Relaxed structures: P21/c Co2Al9(001) on P-6m2 WC(10-10)

2 cells of Co2Al9(001) on 9 of WC(10-10), with [1-10] along [0001]; the film is strained by +0.1% and −2.8% in the plane and +1.0% along its normal. The learned potential PET-MAD placed the film on the substrate, for up to three pairs of terminations. DFT then relaxed up to 6 Å on each side of the interface, with the rest of the substrate held and the rest of the film rigid, and the same atoms of each slab alone.

The interface (54 Al, 45 C, 12 Co and 45 W atoms), relaxed in r2SCAN+rVV10:
156
Lattice="8.4986 0 0 0 8.7147 0 0 0 38.4" pbc="T T F"
W 2.83 0 7.544
W 5.663 0 7.544
W 8.496 0 7.544
W 2.83 2.904 7.544
W 5.663 2.904 7.544
W 8.496 2.904 7.544
W 2.83 5.809 7.544
W 5.663 5.809 7.544
W 8.496 5.809 7.544
C 1.413 1.452 8.27
C 4.246 1.452 8.27
C 7.079 1.452 8.27
C 1.413 4.357 8.27
C 4.246 4.357 8.27
C 7.079 4.357 8.27
C 1.413 7.262 8.27
C 4.246 7.262 8.27
C 7.079 7.262 8.27
W 2.831 1.452 9.975
W 5.664 1.452 9.975
W 8.497 1.452 9.975
W 2.831 4.357 9.975
W 5.664 4.357 9.975
W 8.497 4.357 9.975
W 2.831 7.262 9.975
W 5.664 7.262 9.975
W 8.497 7.262 9.975
C 1.411 0 10.831
C 4.244 0 10.831
C 7.077 0 10.831
C 1.411 2.905 10.831
C 4.244 2.905 10.831
C 7.077 2.905 10.831
C 1.411 5.81 10.831
C 4.244 5.81 10.831
C 7.077 5.81 10.831
W 0 0 12.505
W 2.833 0 12.505
W 5.666 0 12.505
W 0 2.905 12.505
W 2.833 2.905 12.505
W 5.666 2.905 12.505
W 0 5.81 12.505
W 2.833 5.81 12.505
W 5.666 5.81 12.505
C 1.416 1.452 13.343
C 4.249 1.452 13.343
C 7.082 1.452 13.343
C 1.416 4.357 13.343
C 4.249 4.357 13.343
C 7.082 4.357 13.343
C 1.416 7.262 13.343
C 4.249 7.262 13.343
C 7.082 7.262 13.343
W 2.829 1.453 15.008
W 5.667 1.454 15.019
W 8.497 1.453 15.03
W 0.002 4.354 15.024
W 2.833 4.362 15.018
W 5.667 4.358 15.02
W 0.002 7.261 15.02
W 2.833 7.256 15.015
W 5.666 7.263 15.015
C 4.251 0.003 15.834
C 4.254 2.906 15.841
C 7.085 5.806 15.838
C 7.08 0.003 15.865
C 1.408 2.908 15.862
C 7.086 2.901 15.879
C 1.434 5.808 15.862
C 4.236 5.812 15.851
C 1.413 8.711 15.857
W 2.846 0.005 17.499
W 8.492 0.012 17.542
W 2.834 2.887 17.498
W 5.659 2.918 17.543
W 5.675 5.822 17.503
W 8.498 5.812 17.499
W 5.658 8.7 17.535
W 8.493 2.873 17.58
W 2.85 5.825 17.564
C 1.49 1.441 18.293
C 4.237 1.458 18.256
C 4.239 4.355 18.306
C 7.093 7.2 18.265
C 4.246 7.264 18.262
C 7.091 1.441 18.426
C 1.388 4.338 18.443
C 7.094 4.398 18.359
C 1.397 7.301 18.375
Co 2.985 1.502 19.771
Co 7.255 5.859 19.791
Al 2.808 3.846 19.9
Al 5.503 4.41 19.921
Al 1.351 8.695 19.939
Al 5.495 1.731 19.965
Al 8.418 3.845 20.037
Al 1.286 6.082 19.991
Al 6.939 8.142 20
Al 4.078 8.059 20.091
Co 7.946 1.475 20.341
Co 3.553 5.808 20.844
Al 1.31 2.194 21.721
Al 5.586 6.512 21.748
Al 3.681 1.316 22.02
Al 7.96 5.67 22.017
Al 0.167 8.404 22.243
Al 6.096 0.365 22.299
Al 4.438 4.011 22.27
Al 1.905 4.731 22.285
Al 7.04 2.87 22.453
Al 2.776 7.264 22.552
Co 2.742 2.907 23.615
Co 6.985 7.277 23.6
Al 1.966 0.694 24.097
Al 6.225 5.047 24.105
Al 4.866 2.064 24.224
Al 0.618 6.42 24.215
Al 0.596 3.574 24.346
Al 4.848 7.917 24.38
Al 7.743 0.719 24.482
Al 3.51 5.076 24.493
Co 6.958 2.878 25.03
Co 2.709 7.236 25.03
Al 2.633 2.874 26.083
Al 6.882 7.232 26.083
Al 3.416 0.28 26.426
Al 5.935 1.142 26.44
Al 5.155 3.784 26.366
Al 7.665 4.637 26.426
Al 1.685 5.5 26.44
Al 0.906 8.141 26.366
Al 8.474 2.042 26.824
Al 4.224 6.399 26.824
Co 4.159 2.044 27.782
Co 8.408 6.401 27.782
Al 3.371 4.221 28.445
Al 7.62 8.579 28.445
Al 1.995 1.304 28.462
Al 6.244 5.662 28.462
Al 6.264 2.885 28.617
Al 0.65 4.236 28.645
Al 2.015 7.242 28.617
Al 4.9 8.593 28.645
Co 8.381 2.04 29.4
Co 4.131 6.398 29.4
Al 4.11 2.018 30.209
Al 8.359 6.375 30.209
Al 0.79 0.216 30.655
Al 6.606 1.08 30.673
Al 1.676 2.913 30.73
Al 5.04 4.574 30.655
Al 2.357 5.438 30.673
Al 5.925 7.27 30.73
Al 7.519 3.8 30.833
Al 3.27 8.158 30.833

The strained slab of P21/c Co2Al9(001) alone (54 Al and 12 Co atoms), relaxed in r2SCAN+rVV10:
66
Lattice="8.4986 0 0 0 8.7147 0 0 0 25.6" pbc="T T F"
Al 1.194 0.923 7.169
Al 2.051 4.192 7.196
Co 7.98 5.657 7.176
Al 5.662 5.738 7.299
Al 7.531 7.942 7.287
Al 7.788 3.43 7.493
Al 5.477 1.756 7.668
Co 3.161 2.051 7.743
Al 1.455 6.773 7.651
Al 3.65 8.309 7.653
Co 3.535 5.957 8.334
Co 7.654 1.307 8.385
Al 4.171 3.766 9.227
Al 1.19 2.253 9.406
Al 7.797 5.702 9.456
Al 6.109 0.176 9.796
Al 3.616 1.181 9.826
Al 0.193 8.38 9.821
Al 1.863 4.84 9.873
Al 5.129 6.293 9.945
Al 6.971 2.807 10.168
Al 2.67 7.33 10.208
Co 2.678 2.929 11.213
Co 6.918 7.221 11.228
Al 6.332 4.954 11.748
Al 1.86 0.73 11.793
Al 4.845 2.225 11.809
Al 0.578 6.408 11.77
Al 0.57 3.594 11.942
Al 3.569 5.044 11.99
Al 4.836 8.064 12.024
Al 7.689 0.674 12.072
Co 6.945 2.869 12.651
Co 2.695 7.226 12.651
Al 2.619 2.865 13.704
Al 6.869 7.222 13.704
Al 3.402 0.27 14.046
Al 5.141 3.774 13.986
Al 7.652 4.628 14.046
Al 0.892 8.132 13.986
Al 5.921 1.133 14.06
Al 1.672 5.49 14.06
Al 8.46 2.032 14.445
Al 4.211 6.39 14.445
Co 4.145 2.034 15.403
Co 8.395 6.391 15.403
Al 1.981 1.294 16.082
Al 3.357 4.212 16.065
Al 6.23 5.652 16.082
Al 7.607 8.569 16.065
Al 6.251 2.875 16.237
Al 2.002 7.232 16.237
Al 0.637 4.226 16.265
Al 4.886 8.584 16.265
Co 8.367 2.031 17.02
Co 4.118 6.388 17.02
Al 4.096 2.008 17.829
Al 8.345 6.366 17.829
Al 0.777 0.207 18.275
Al 6.593 1.071 18.294
Al 5.026 4.564 18.275
Al 2.343 5.428 18.294
Al 1.662 2.903 18.351
Al 5.912 7.261 18.351
Al 7.506 3.791 18.453
Al 3.257 8.148 18.453

The interface (54 Al, 45 C, 12 Co and 45 W atoms), relaxed in r2SCAN+rVV10:
156
Lattice="8.4986 0 0 0 8.7147 0 0 0 38.4" pbc="T T F"
W 2.83 0 7.394
W 5.663 0 7.394
W 8.496 0 7.394
W 2.83 2.904 7.394
W 5.663 2.904 7.394
W 8.496 2.904 7.394
W 2.83 5.809 7.394
W 5.663 5.809 7.394
W 8.496 5.809 7.394
C 1.413 1.452 8.12
C 4.246 1.452 8.12
C 7.079 1.452 8.12
C 1.413 4.357 8.12
C 4.246 4.357 8.12
C 7.079 4.357 8.12
C 1.413 7.262 8.12
C 4.246 7.262 8.12
C 7.079 7.262 8.12
W 2.831 1.452 9.825
W 5.664 1.452 9.825
W 8.497 1.452 9.825
W 2.831 4.357 9.825
W 5.664 4.357 9.825
W 8.497 4.357 9.825
W 2.831 7.262 9.825
W 5.664 7.262 9.825
W 8.497 7.262 9.825
C 1.411 0 10.681
C 4.244 0 10.681
C 7.077 0 10.681
C 1.411 2.905 10.681
C 4.244 2.905 10.681
C 7.077 2.905 10.681
C 1.411 5.81 10.681
C 4.244 5.81 10.681
C 7.077 5.81 10.681
W 0 0 12.355
W 2.833 0 12.355
W 5.666 0 12.355
W 0 2.905 12.355
W 2.833 2.905 12.355
W 5.666 2.905 12.355
W 0 5.81 12.355
W 2.833 5.81 12.355
W 5.666 5.81 12.355
C 1.416 1.452 13.194
C 4.249 1.452 13.194
C 7.082 1.452 13.194
C 1.416 4.357 13.194
C 4.249 4.357 13.194
C 7.082 4.357 13.194
C 1.416 7.262 13.194
C 4.249 7.262 13.194
C 7.082 7.262 13.194
W 2.829 1.447 14.872
W 5.663 1.455 14.862
W 8.497 1.457 14.865
W 2.827 4.353 14.87
W 5.661 4.355 14.868
W 8.495 4.362 14.878
W -0.001 7.26 14.874
W 2.827 7.261 14.872
W 5.662 7.26 14.863
C 4.241 0.001 15.703
C 7.073 0.003 15.676
C 1.407 2.904 15.714
C 4.242 2.897 15.707
C 7.076 2.914 15.701
C 1.411 5.81 15.72
C 4.246 5.801 15.694
C 7.083 5.807 15.716
C 1.415 8.713 15.716
W 5.664 8.712 17.346
W 8.482 8.704 17.349
W 2.845 0.007 17.408
W 2.828 2.871 17.374
W 5.664 2.904 17.378
W 8.483 2.913 17.389
W 2.83 5.813 17.359
W 5.648 5.819 17.367
W 8.483 5.808 17.428
C 7.064 1.459 18.037
C 4.25 7.247 18.064
C 7.067 7.282 18.073
C 1.344 1.435 18.22
C 4.248 1.418 18.227
C 4.236 4.319 18.154
C 1.455 4.36 18.213
C 1.419 7.282 18.232
C 7.072 4.407 18.273
Al 2.871 3.913 19.73
Al 6.303 1.7 19.83
Al 5.422 4.313 19.827
Al 1.22 8.654 19.847
Al 0.63 2.418 19.933
Al 1.706 6.149 19.914
Al 4.546 6.943 19.955
Al 7.126 7.718 19.975
Al 7.946 4.902 20.15
Al 3.608 1.095 20.177
Co 7.943 0.79 21.341
Co 3.634 5.287 21.378
Al 5.726 0.026 21.886
Al 2.852 7.465 21.935
Al 7.172 2.955 21.996
Al 1.541 4.289 21.99
Al 4.316 3.098 22.115
Al 5.83 6.015 22.064
Al 0.151 7.361 22.137
Al 1.52 1.593 22.218
Co 3.676 0.86 22.712
Co 7.917 5.138 22.711
Al 7.899 0.731 23.788
Al 3.672 5.181 23.782
Al 5.381 1.604 24.113
Al 4.55 7.764 24.142
Al 0.285 3.373 24.184
Al 6.184 4.127 24.153
Al 1.106 5.91 24.156
Al 1.952 8.473 24.195
Al 2.835 2.341 24.517
Al 7.055 6.679 24.495
Co 7.077 2.316 25.553
Co 2.828 6.674 25.553
Al 6.38 0.075 26.103
Al 0.697 1.437 26.12
Al 2.131 4.432 26.103
Al 4.947 5.794 26.12
Al 3.606 0.098 26.415
Al 4.985 3.028 26.443
Al 7.856 4.456 26.415
Al 0.735 7.385 26.443
Co 2.8 2.277 26.981
Co 7.049 6.634 26.981
Al 6.994 2.298 28.014
Al 2.745 6.655 28.014
Al 1.01 3.104 28.288
Al 5.26 7.461 28.288
Al 1.779 0.491 28.413
Al 3.484 4.049 28.403
Al 6.028 4.848 28.413
Al 7.734 8.406 28.403
Al 4.345 1.42 28.711
Al 0.096 5.777 28.711
Co 8.49 1.416 29.783
Co 4.241 5.773 29.783
Al 8.068 3.639 30.535
Al 3.818 7.996 30.535
Al 6.364 1.241 30.627
Al 2.114 5.598 30.627
Al 1.993 1.857 30.822
Al 6.242 6.214 30.822
Al 4.529 3.716 30.893
Al 0.28 8.073 30.893
Co 4.183 1.488 31.023
Co 8.432 5.845 31.023

The strained slab of P21/c Co2Al9(001) alone (54 Al and 12 Co atoms), relaxed in r2SCAN+rVV10:
66
Lattice="8.4986 0 0 0 8.7147 0 0 0 25.6" pbc="T T F"
Al 6.075 1.733 7.149
Al 1.826 6.09 7.148
Al 0.302 2.651 7.19
Al 2.743 3.373 7.195
Al 4.551 7.009 7.19
Al 6.991 7.73 7.195
Al 5.428 4.224 7.297
Al 1.178 8.581 7.297
Al 3.609 0.859 7.744
Al 7.859 5.216 7.744
Co 7.867 0.842 8.486
Co 3.618 5.199 8.487
Al 5.724 0.031 9.32
Al 7.079 3.007 9.311
Al 1.474 4.388 9.32
Al 2.83 7.365 9.311
Al 1.484 1.663 9.455
Al 4.326 3.019 9.492
Al 5.733 6.021 9.455
Al 0.077 7.377 9.492
Co 3.603 0.805 10.166
Co 7.852 5.162 10.166
Al 7.869 0.792 11.072
Al 3.62 5.149 11.072
Al 5.322 1.546 11.538
Al 0.23 3.37 11.539
Al 6.123 4.092 11.534
Al 1.072 5.903 11.538
Al 4.479 7.727 11.539
Al 1.874 8.449 11.534
Al 2.774 2.31 11.875
Al 7.024 6.667 11.875
Co 7.032 2.289 12.931
Co 2.783 6.646 12.931
Al 6.335 0.047 13.481
Al 0.652 1.409 13.498
Al 2.086 4.405 13.481
Al 4.902 5.767 13.498
Al 3.562 0.071 13.794
Al 4.94 3.001 13.821
Al 7.811 4.428 13.794
Al 0.691 7.358 13.821
Co 2.755 2.25 14.359
Co 7.004 6.607 14.359
Al 6.949 2.271 15.393
Al 2.7 6.628 15.393
Al 0.966 3.076 15.666
Al 5.215 7.434 15.666
Al 1.734 0.463 15.791
Al 3.44 4.021 15.781
Al 5.984 4.821 15.791
Al 7.689 8.379 15.781
Al 4.301 1.392 16.089
Al 0.051 5.75 16.089
Co 8.445 1.388 17.161
Co 4.196 5.746 17.161
Al 8.023 3.612 17.913
Al 3.774 7.969 17.913
Al 6.319 1.213 18.005
Al 2.07 5.571 18.005
Al 1.948 1.83 18.2
Al 6.198 6.187 18.2
Al 4.484 3.688 18.272
Al 0.235 8.046 18.272
Co 4.138 1.461 18.401
Co 8.387 5.818 18.401
